Relaxed crystal structures

CaZr4O9 (C2/m), relaxed in r2SCAN:
{"group": "C2/m", "cell": {"a": 32.679, "b": 3.473, "c": 6.133, "beta": 92.28}, "sites": [["Ca", "2a", 0, 0, 0], ["Ca", "2d", 0, 0.5, 0.5], ["Zr", "4i", 0.0874, 0, 0.6688], ["Zr", "4i", 0.1919, 0, 0.3962], ["Zr", "4i", 0.2934, 0, 0.1161], ["Zr", "4i", 0.3951, 0, 0.8257], ["O", "4i", 0.0263, 0, 0.6928], ["O", "4i", 0.0727, 0, 0.0606], ["O", "4i", 0.1286, 0, 0.3949], ["O", "4i", 0.182, 0, 0.7579], ["O", "4i", 0.2301, 0, 0.1196], ["O", "4i", 0.2842, 0, 0.4764], ["O", "4i", 0.3314, 0, 0.8396], ["O", "4i", 0.39, 0, 0.1828], ["O", "4i", 0.4318, 0, 0.5612]]}

MgTi4O9 (C2/m), relaxed in r2SCAN:
{"group": "C2/m", "cell": {"a": 30.697, "b": 3.169, "c": 5.755, "beta": 91.69}, "sites": [["Mg", "2a", 0, 0, 0], ["Mg", "2d", 0, 0.5, 0.5], ["Ti", "4i", 0.0817, 0, 0.6717], ["Ti", "4i", 0.1876, 0, 0.3939], ["Ti", "4i", 0.2925, 0, 0.1168], ["Ti", "4i", 0.3983, 0, 0.823], ["O", "4i", 0.0207, 0, 0.701], ["O", "4i", 0.0688, 0, 0.0662], ["O", "4i", 0.1256, 0, 0.4065], ["O", "4i", 0.1819, 0, 0.7677], ["O", "4i", 0.2302, 0, 0.1318], ["O", "4i", 0.2873, 0, 0.4881], ["O", "4i", 0.3354, 0, 0.8525], ["O", "4i", 0.3947, 0, 0.1904], ["O", "4i", 0.437, 0, 0.5668]]}

CaHf4O9 (C2/m), relaxed in r2SCAN:
{"group": "C2/m", "cell": {"a": 32.807, "b": 3.439, "c": 6.065, "beta": 92.17}, "sites": [["Ca", "2a", 0, 0, 0], ["Ca", "2d", 0, 0.5, 0.5], ["Hf", "4i", 0.0869, 0, 0.6639], ["Hf", "4i", 0.1911, 0, 0.3945], ["Hf", "4i", 0.2928, 0, 0.1179], ["Hf", "4i", 0.3948, 0, 0.831], ["O", "4i", 0.0265, 0, 0.6922], ["O", "4i", 0.0734, 0, 0.0571], ["O", "4i", 0.1284, 0, 0.3929], ["O", "4i", 0.1824, 0, 0.7567], ["O", "4i", 0.23, 0, 0.1205], ["O", "4i", 0.2846, 0, 0.4787], ["O", "4i", 0.3315, 0, 0.8437], ["O", "4i", 0.3902, 0, 0.1873], ["O", "4i", 0.4319, 0, 0.5654]]}

MgHf4O9 (C2/m), relaxed in r2SCAN:
{"group": "C2/m", "cell": {"a": 32.276, "b": 3.39, "c": 5.929, "beta": 91.33}, "sites": [["Mg", "2a", 0, 0, 0], ["Mg", "2d", 0, 0.5, 0.5], ["Hf", "4i", 0.0793, 0, 0.6763], ["Hf", "4i", 0.1872, 0, 0.3969], ["Hf", "4i", 0.2934, 0, 0.1163], ["Hf", "4i", 0.3999, 0, 0.8237], ["O", "4i", 0.0172, 0, 0.7015], ["O", "4i", 0.066, 0, 0.0593], ["O", "4i", 0.1227, 0, 0.3963], ["O", "4i", 0.1792, 0, 0.7604], ["O", "4i", 0.2289, 0, 0.1209], ["O", "4i", 0.2858, 0, 0.4787], ["O", "4i", 0.3349, 0, 0.8388], ["O", "4i", 0.3945, 0, 0.1796], ["O", "4i", 0.4389, 0, 0.5511]]}

TiO2 (P21/m), relaxed in r2SCAN:
{"group": "P2_1/m", "cell": {"a": 3.638, "b": 3.231, "c": 5.531, "beta": 115.87}, "sites": [["Ti", "2e", 0.3889, 0.25, 0.2309], ["O", "2e", 0.8068, 0.25, 0.0775], ["O", "2e", 0.3576, 0.25, 0.5876]]}

ZrO2 (P21/m), relaxed in r2SCAN:
{"group": "P2_1/m", "cell": {"a": 3.842, "b": 3.493, "c": 5.878, "beta": 115.93}, "sites": [["Zr", "2e", 0.4021, 0.25, 0.2317], ["O", "2e", 0.8004, 0.25, 0.0648], ["O", "2e", 0.346, 0.25, 0.5798]]}
